Relaxed structures from a DFT study of C2H4 adsorbed on Ir(111) precovered with 7.8 CH per nm²

They can include metastable forms and reference structures, such as a clean host or a free molecule. Learned potentials proposed many of the starting structures, and made any amorphous part.

A slab (C10H12Ir96), relaxed in rev-vdW-DF2 with the first 64 atoms held:
118
Lattice="10.9144 0 0 -5.4572 9.4522 0 0 0 27.5" pbc="T T F"
Ir 1.364 0.788 6
Ir 4.093 0.788 6
Ir 6.822 0.788 6
Ir 9.55 0.788 6
Ir 0 3.151 6
Ir 2.729 3.151 6
Ir 5.457 3.151 6
Ir 8.186 3.151 6
Ir -1.364 5.514 6
Ir 1.364 5.514 6
Ir 4.093 5.514 6
Ir 6.822 5.514 6
Ir -2.729 7.877 6
Ir 0 7.877 6
Ir 2.729 7.877 6
Ir 5.457 7.877 6
Ir 0 0 8.228
Ir 2.729 0 8.228
Ir 5.457 0 8.228
Ir 8.186 0 8.228
Ir -1.364 2.363 8.228
Ir 1.364 2.363 8.228
Ir 4.093 2.363 8.228
Ir 6.822 2.363 8.228
Ir -2.729 4.726 8.228
Ir 0 4.726 8.228
Ir 2.729 4.726 8.228
Ir 5.457 4.726 8.228
Ir -4.093 7.089 8.228
Ir -1.364 7.089 8.228
Ir 1.364 7.089 8.228
Ir 4.093 7.089 8.228
Ir 0 1.575 10.456
Ir 2.729 1.575 10.456
Ir 5.457 1.575 10.456
Ir 8.186 1.575 10.456
Ir -1.364 3.938 10.456
Ir 1.364 3.938 10.456
Ir 4.093 3.938 10.456
Ir 6.822 3.938 10.456
Ir -2.729 6.301 10.456
Ir 0 6.301 10.456
Ir 2.729 6.301 10.456
Ir 5.457 6.301 10.456
Ir -4.093 8.665 10.456
Ir -1.364 8.665 10.456
Ir 1.364 8.665 10.456
Ir 4.093 8.665 10.456
Ir 1.364 0.788 12.684
Ir 4.093 0.788 12.684
Ir 6.822 0.788 12.684
Ir 9.55 0.788 12.684
Ir 0 3.151 12.684
Ir 2.729 3.151 12.684
Ir 5.457 3.151 12.684
Ir 8.186 3.151 12.684
Ir -1.364 5.514 12.684
Ir 1.364 5.514 12.684
Ir 4.093 5.514 12.684
Ir 6.822 5.514 12.684
Ir -2.729 7.877 12.684
Ir 0 7.877 12.684
Ir 2.729 7.877 12.684
Ir 5.457 7.877 12.684
Ir -0.002 0.008 14.874
Ir 2.732 0.011 14.876
Ir 8.188 0.01 14.938
Ir 4.104 2.345 14.914
Ir -1.358 2.362 14.87
Ir 1.356 2.362 14.943
Ir 6.824 2.368 14.862
Ir -2.715 4.723 14.921
Ir 0.003 4.738 14.873
Ir 2.731 4.715 14.868
Ir 5.445 4.733 14.887
Ir -4.083 7.097 14.916
Ir -1.377 7.091 14.917
Ir 1.371 7.079 14.912
Ir 4.111 7.083 14.929
Ir 0.003 9.45 14.882
Ir 2.757 1.581 17.134
Ir 4.101 3.932 17.124
Ir 6.804 3.941 17.109
Ir -0.018 6.289 17.126
Ir 0.01 1.558 17.209
Ir 5.471 1.57 17.235
Ir 8.198 1.606 17.215
Ir -1.339 3.954 17.226
Ir 5.551 6.244 17.175
Ir -2.747 6.273 17.174
Ir -4.085 8.646 17.183
Ir -1.323 8.623 17.213
Ir 1.414 8.611 17.231
Ir 4.088 8.624 17.231
Ir 1.411 3.927 17.259
Ir 2.777 6.305 17.25
C 2.746 0.031 18.412
C 6.809 2.464 18.445
C -1.343 2.369 18.472
C 2.851 4.696 18.481
C 0.013 4.816 18.457
C 2.762 7.845 18.548
C 0.048 9.4 18.481
C 5.465 9.402 18.464
C 6.106 6.19 19.249
C -3.307 6.209 19.254
H 2.737 0.087 19.509
H 6.85 2.499 19.543
H -1.332 2.36 19.57
H 2.882 4.674 19.578
H 0.026 4.849 19.555
H 2.761 7.853 19.645
H -5.42 9.439 19.561
H 0.036 9.425 19.578
H -2.852 5.301 19.672
H 5.669 5.272 19.666
H -2.866 7.106 19.707
H 5.644 7.078 19.702

A slab (C10H12Ir96), relaxed in rev-vdW-DF2 with the first 64 atoms held:
118
Lattice="10.9144 0 0 -5.4572 9.4522 0 0 0 27.5" pbc="T T F"
Ir 1.364 0.788 6
Ir 4.093 0.788 6
Ir 6.822 0.788 6
Ir 9.55 0.788 6
Ir 0 3.151 6
Ir 2.729 3.151 6
Ir 5.457 3.151 6
Ir 8.186 3.151 6
Ir -1.364 5.514 6
Ir 1.364 5.514 6
Ir 4.093 5.514 6
Ir 6.822 5.514 6
Ir -2.729 7.877 6
Ir 0 7.877 6
Ir 2.729 7.877 6
Ir 5.457 7.877 6
Ir 0 0 8.228
Ir 2.729 0 8.228
Ir 5.457 0 8.228
Ir 8.186 0 8.228
Ir -1.364 2.363 8.228
Ir 1.364 2.363 8.228
Ir 4.093 2.363 8.228
Ir 6.822 2.363 8.228
Ir -2.729 4.726 8.228
Ir 0 4.726 8.228
Ir 2.729 4.726 8.228
Ir 5.457 4.726 8.228
Ir -4.093 7.089 8.228
Ir -1.364 7.089 8.228
Ir 1.364 7.089 8.228
Ir 4.093 7.089 8.228
Ir 0 1.575 10.456
Ir 2.729 1.575 10.456
Ir 5.457 1.575 10.456
Ir 8.186 1.575 10.456
Ir -1.364 3.938 10.456
Ir 1.364 3.938 10.456
Ir 4.093 3.938 10.456
Ir 6.822 3.938 10.456
Ir -2.729 6.301 10.456
Ir 0 6.301 10.456
Ir 2.729 6.301 10.456
Ir 5.457 6.301 10.456
Ir -4.093 8.665 10.456
Ir -1.364 8.665 10.456
Ir 1.364 8.665 10.456
Ir 4.093 8.665 10.456
Ir 1.364 0.788 12.684
Ir 4.093 0.788 12.684
Ir 6.822 0.788 12.684
Ir 9.55 0.788 12.684
Ir 0 3.151 12.684
Ir 2.729 3.151 12.684
Ir 5.457 3.151 12.684
Ir 8.186 3.151 12.684
Ir -1.364 5.514 12.684
Ir 1.364 5.514 12.684
Ir 4.093 5.514 12.684
Ir 6.822 5.514 12.684
Ir -2.729 7.877 12.684
Ir 0 7.877 12.684
Ir 2.729 7.877 12.684
Ir 5.457 7.877 12.684
Ir 0.002 0.007 14.909
Ir 1.362 2.372 14.907
Ir 4.098 2.37 14.928
Ir 6.834 2.359 14.902
Ir 9.546 2.361 14.875
Ir -2.721 4.728 14.905
Ir 0.013 4.714 14.943
Ir 2.728 4.716 14.906
Ir 5.455 4.719 14.908
Ir -1.368 7.083 14.896
Ir 1.371 7.083 14.877
Ir 4.085 7.088 14.88
Ir 6.807 7.082 14.873
Ir -2.724 9.441 14.905
Ir 0.011 9.442 14.899
Ir 2.737 9.451 14.88
Ir 6.758 3.907 17.096
Ir 2.754 6.285 17.125
Ir 5.451 6.33 17.137
Ir 4.089 8.638 17.123
Ir -1.321 8.711 17.126
Ir 0.035 1.59 17.215
Ir 8.207 1.591 17.209
Ir 1.448 3.926 17.153
Ir -1.373 3.97 17.214
Ir -2.724 6.295 17.228
Ir -0.029 6.298 17.204
Ir -4.113 8.649 17.244
Ir 1.362 8.67 17.213
Ir 2.705 1.52 17.29
Ir 5.428 1.592 17.282
Ir 4.07 3.99 17.453
C 1.4 7.036 18.419
C 2.788 9.426 18.422
C 1.292 0.746 18.539
C 4.107 0.688 18.512
C -1.335 2.408 18.474
C 5.6 3.196 18.526
C -1.364 5.522 18.522
C 6.769 7.036 18.48
C 1.705 3.976 19.268
C 3.185 4.049 19.434
H 1.467 7.042 19.516
H 2.858 9.385 19.518
H 4.086 0.626 19.608
H 1.296 0.735 19.637
H -1.331 2.38 19.572
H 5.712 3.178 19.617
H 1.163 4.856 19.632
H -1.354 5.522 19.619
H 6.725 7.014 19.577
H 1.26 3.062 19.678
H 3.552 4.988 19.872
H 3.594 3.182 19.969

A slab (C10H12Ir96), relaxed in rev-vdW-DF2 with the first 64 atoms held:
118
Lattice="10.9144 0 0 -5.4572 9.4522 0 0 0 27.5" pbc="T T F"
Ir 1.364 0.788 6
Ir 4.093 0.788 6
Ir 6.822 0.788 6
Ir 9.55 0.788 6
Ir 0 3.151 6
Ir 2.729 3.151 6
Ir 5.457 3.151 6
Ir 8.186 3.151 6
Ir -1.364 5.514 6
Ir 1.364 5.514 6
Ir 4.093 5.514 6
Ir 6.822 5.514 6
Ir -2.729 7.877 6
Ir 0 7.877 6
Ir 2.729 7.877 6
Ir 5.457 7.877 6
Ir 0 0 8.228
Ir 2.729 0 8.228
Ir 5.457 0 8.228
Ir 8.186 0 8.228
Ir -1.364 2.363 8.228
Ir 1.364 2.363 8.228
Ir 4.093 2.363 8.228
Ir 6.822 2.363 8.228
Ir -2.729 4.726 8.228
Ir 0 4.726 8.228
Ir 2.729 4.726 8.228
Ir 5.457 4.726 8.228
Ir -4.093 7.089 8.228
Ir -1.364 7.089 8.228
Ir 1.364 7.089 8.228
Ir 4.093 7.089 8.228
Ir 0 1.575 10.456
Ir 2.729 1.575 10.456
Ir 5.457 1.575 10.456
Ir 8.186 1.575 10.456
Ir -1.364 3.938 10.456
Ir 1.364 3.938 10.456
Ir 4.093 3.938 10.456
Ir 6.822 3.938 10.456
Ir -2.729 6.301 10.456
Ir 0 6.301 10.456
Ir 2.729 6.301 10.456
Ir 5.457 6.301 10.456
Ir -4.093 8.665 10.456
Ir -1.364 8.665 10.456
Ir 1.364 8.665 10.456
Ir 4.093 8.665 10.456
Ir 1.364 0.788 12.684
Ir 4.093 0.788 12.684
Ir 6.822 0.788 12.684
Ir 9.55 0.788 12.684
Ir 0 3.151 12.684
Ir 2.729 3.151 12.684
Ir 5.457 3.151 12.684
Ir 8.186 3.151 12.684
Ir -1.364 5.514 12.684
Ir 1.364 5.514 12.684
Ir 4.093 5.514 12.684
Ir 6.822 5.514 12.684
Ir -2.729 7.877 12.684
Ir 0 7.877 12.684
Ir 2.729 7.877 12.684
Ir 5.457 7.877 12.684
Ir -0.004 0.007 14.875
Ir 2.73 0.011 14.872
Ir -1.349 2.358 14.876
Ir 4.085 2.357 14.875
Ir 6.83 2.356 14.887
Ir -2.709 4.726 14.908
Ir 0.011 4.719 14.877
Ir 2.721 4.729 14.877
Ir 5.449 4.72 14.904
Ir -4.08 7.106 14.919
Ir -1.366 7.082 14.912
Ir 1.368 7.075 14.912
Ir 4.124 7.073 14.894
Ir 2.743 9.45 14.907
Ir -0.003 9.451 14.92
Ir 1.375 2.361 14.981
Ir 6.831 3.956 17.035
Ir 2.783 6.351 17.145
Ir 4.081 8.595 17.14
Ir -0.013 1.566 17.214
Ir 2.768 1.56 17.22
Ir 8.158 1.559 17.211
Ir -1.379 3.944 17.207
Ir 4.122 3.944 17.208
Ir 1.37 3.959 17.225
Ir -2.786 6.247 17.173
Ir -0.006 6.334 17.209
Ir 5.505 6.264 17.172
Ir -1.363 8.616 17.23
Ir -4.085 8.653 17.183
Ir 5.503 1.604 17.256
Ir 1.369 8.659 17.309
C 2.771 4.831 18.43
C 5.394 9.374 18.418
C 6.85 0.828 18.546
C 4.134 2.385 18.493
C 9.503 2.362 18.465
C -0.028 4.771 18.465
C -0.035 7.835 18.537
C -2.723 9.407 18.473
C -3.336 6.177 19.244
C 6.076 6.174 19.242
H 2.756 4.854 19.529
H 5.375 9.382 19.517
H 6.849 0.842 19.642
H 9.53 2.347 19.563
H 4.092 2.39 19.59
H -0.012 4.761 19.564
H 5.635 5.254 19.649
H -0.06 7.832 19.635
H -2.746 9.429 19.571
H -2.892 5.261 19.657
H -2.887 7.065 19.709
H 5.622 7.056 19.713

A slab (C10H12Ir96), relaxed in rev-vdW-DF2 with the first 64 atoms held:
118
Lattice="10.9144 0 0 -5.4572 9.4522 0 0 0 27.5" pbc="T T F"
Ir 1.364 0.788 6
Ir 4.093 0.788 6
Ir 6.822 0.788 6
Ir 9.55 0.788 6
Ir 0 3.151 6
Ir 2.729 3.151 6
Ir 5.457 3.151 6
Ir 8.186 3.151 6
Ir -1.364 5.514 6
Ir 1.364 5.514 6
Ir 4.093 5.514 6
Ir 6.822 5.514 6
Ir -2.729 7.877 6
Ir 0 7.877 6
Ir 2.729 7.877 6
Ir 5.457 7.877 6
Ir 0 0 8.228
Ir 2.729 0 8.228
Ir 5.457 0 8.228
Ir 8.186 0 8.228
Ir -1.364 2.363 8.228
Ir 1.364 2.363 8.228
Ir 4.093 2.363 8.228
Ir 6.822 2.363 8.228
Ir -2.729 4.726 8.228
Ir 0 4.726 8.228
Ir 2.729 4.726 8.228
Ir 5.457 4.726 8.228
Ir -4.093 7.089 8.228
Ir -1.364 7.089 8.228
Ir 1.364 7.089 8.228
Ir 4.093 7.089 8.228
Ir 0 1.575 10.456
Ir 2.729 1.575 10.456
Ir 5.457 1.575 10.456
Ir 8.186 1.575 10.456
Ir -1.364 3.938 10.456
Ir 1.364 3.938 10.456
Ir 4.093 3.938 10.456
Ir 6.822 3.938 10.456
Ir -2.729 6.301 10.456
Ir 0 6.301 10.456
Ir 2.729 6.301 10.456
Ir 5.457 6.301 10.456
Ir -4.093 8.665 10.456
Ir -1.364 8.665 10.456
Ir 1.364 8.665 10.456
Ir 4.093 8.665 10.456
Ir 1.364 0.788 12.684
Ir 4.093 0.788 12.684
Ir 6.822 0.788 12.684
Ir 9.55 0.788 12.684
Ir 0 3.151 12.684
Ir 2.729 3.151 12.684
Ir 5.457 3.151 12.684
Ir 8.186 3.151 12.684
Ir -1.364 5.514 12.684
Ir 1.364 5.514 12.684
Ir 4.093 5.514 12.684
Ir 6.822 5.514 12.684
Ir -2.729 7.877 12.684
Ir 0 7.877 12.684
Ir 2.729 7.877 12.684
Ir 5.457 7.877 12.684
Ir -0.004 0.008 14.879
Ir 2.725 0.011 14.875
Ir -1.355 2.352 14.886
Ir 4.097 2.356 14.871
Ir 6.838 2.359 14.883
Ir -2.713 4.727 14.909
Ir 0.009 4.716 14.878
Ir 2.721 4.731 14.869
Ir 5.453 4.73 14.914
Ir -4.086 7.105 14.92
Ir -1.367 7.082 14.914
Ir 1.369 7.08 14.921
Ir 4.119 7.091 14.915
Ir -0.004 9.451 14.915
Ir 2.741 9.45 14.882
Ir 1.375 2.365 14.972
Ir 6.84 3.913 17.044
Ir 5.479 1.614 17.137
Ir 2.784 6.278 17.126
Ir 0.009 1.573 17.219
Ir 2.755 1.553 17.229
Ir 8.126 1.559 17.236
Ir 1.367 3.948 17.243
Ir 4.124 3.938 17.227
Ir -1.382 3.951 17.209
Ir -2.794 6.243 17.171
Ir -0.017 6.32 17.23
Ir 5.501 6.269 17.171
Ir -4.08 8.642 17.182
Ir -1.345 8.62 17.229
Ir 1.33 8.632 17.215
Ir 4.067 8.596 17.233
C 5.459 9.403 18.444
C 4.185 2.341 18.459
C 9.509 2.372 18.452
C -0.034 4.759 18.484
C 2.775 4.802 18.458
C -0.005 7.858 18.538
C -2.713 9.396 18.473
C 2.67 9.398 18.483
C -3.343 6.166 19.242
C 6.071 6.171 19.244
H 9.538 2.346 19.549
H 5.467 9.433 19.543
H 4.193 2.305 19.557
H -0.024 4.737 19.582
H 2.759 4.831 19.556
H 5.624 5.253 19.649
H 0 7.861 19.634
H -2.738 9.416 19.571
H 2.701 9.417 19.579
H -2.902 5.247 19.652
H -2.886 7.05 19.707
H 5.62 7.057 19.713

A slab (C10H12Ir96), relaxed in rev-vdW-DF2 with the first 64 atoms held:
118
Lattice="10.9144 0 0 -5.4572 9.4522 0 0 0 27.5" pbc="T T F"
Ir 1.364 0.788 6
Ir 4.093 0.788 6
Ir 6.822 0.788 6
Ir 9.55 0.788 6
Ir 0 3.151 6
Ir 2.729 3.151 6
Ir 5.457 3.151 6
Ir 8.186 3.151 6
Ir -1.364 5.514 6
Ir 1.364 5.514 6
Ir 4.093 5.514 6
Ir 6.822 5.514 6
Ir -2.729 7.877 6
Ir 0 7.877 6
Ir 2.729 7.877 6
Ir 5.457 7.877 6
Ir 0 0 8.228
Ir 2.729 0 8.228
Ir 5.457 0 8.228
Ir 8.186 0 8.228
Ir -1.364 2.363 8.228
Ir 1.364 2.363 8.228
Ir 4.093 2.363 8.228
Ir 6.822 2.363 8.228
Ir -2.729 4.726 8.228
Ir 0 4.726 8.228
Ir 2.729 4.726 8.228
Ir 5.457 4.726 8.228
Ir -4.093 7.089 8.228
Ir -1.364 7.089 8.228
Ir 1.364 7.089 8.228
Ir 4.093 7.089 8.228
Ir 0 1.575 10.456
Ir 2.729 1.575 10.456
Ir 5.457 1.575 10.456
Ir 8.186 1.575 10.456
Ir -1.364 3.938 10.456
Ir 1.364 3.938 10.456
Ir 4.093 3.938 10.456
Ir 6.822 3.938 10.456
Ir -2.729 6.301 10.456
Ir 0 6.301 10.456
Ir 2.729 6.301 10.456
Ir 5.457 6.301 10.456
Ir -4.093 8.665 10.456
Ir -1.364 8.665 10.456
Ir 1.364 8.665 10.456
Ir 4.093 8.665 10.456
Ir 1.364 0.788 12.684
Ir 4.093 0.788 12.684
Ir 6.822 0.788 12.684
Ir 9.55 0.788 12.684
Ir 0 3.151 12.684
Ir 2.729 3.151 12.684
Ir 5.457 3.151 12.684
Ir 8.186 3.151 12.684
Ir -1.364 5.514 12.684
Ir 1.364 5.514 12.684
Ir 4.093 5.514 12.684
Ir 6.822 5.514 12.684
Ir -2.729 7.877 12.684
Ir 0 7.877 12.684
Ir 2.729 7.877 12.684
Ir 5.457 7.877 12.684
Ir 2.726 0.005 14.873
Ir 5.46 0.017 14.934
Ir 10.907 0.009 14.883
Ir -1.351 2.354 14.89
Ir 1.38 2.382 14.942
Ir 4.092 2.365 14.877
Ir 6.83 2.366 14.879
Ir -2.709 4.716 14.906
Ir 0.007 4.724 14.877
Ir 2.727 4.733 14.866
Ir 5.451 4.721 14.926
Ir -4.077 7.084 14.899
Ir -1.37 7.086 14.923
Ir 1.364 7.086 14.918
Ir 4.113 7.079 14.891
Ir 2.738 9.45 14.889
Ir 0.031 1.553 17.123
Ir 6.842 3.947 17.122
Ir 2.792 6.294 17.125
Ir -4.114 8.656 17.126
Ir 2.715 1.549 17.221
Ir 5.459 1.598 17.209
Ir 4.1 3.949 17.216
Ir -1.344 3.962 17.214
Ir -2.792 6.246 17.165
Ir -0.018 6.337 17.235
Ir 5.508 6.319 17.186
Ir -1.355 8.632 17.238
Ir 1.349 8.613 17.228
Ir 4.129 8.598 17.15
Ir 8.201 1.534 17.292
Ir 1.373 3.958 17.254
C -1.241 2.346 18.437
C 4.078 2.359 18.467
C 6.802 2.459 18.454
C -0.02 4.782 18.494
C 2.774 4.827 18.459
C -0.009 7.875 18.544
C 2.787 9.283 18.465
C -2.805 9.376 18.452
C -3.323 6.21 19.246
C 6.092 6.282 19.259
H -1.17 2.351 19.533
H 4.085 2.361 19.565
H 6.771 2.511 19.551
H -0.008 4.763 19.592
H 2.762 4.86 19.558
H -0.004 7.869 19.641
H 2.829 9.27 19.562
H -2.834 9.383 19.55
H -2.919 5.279 19.667
H 5.605 5.395 19.689
H -2.827 7.082 19.693
H 5.69 7.204 19.7
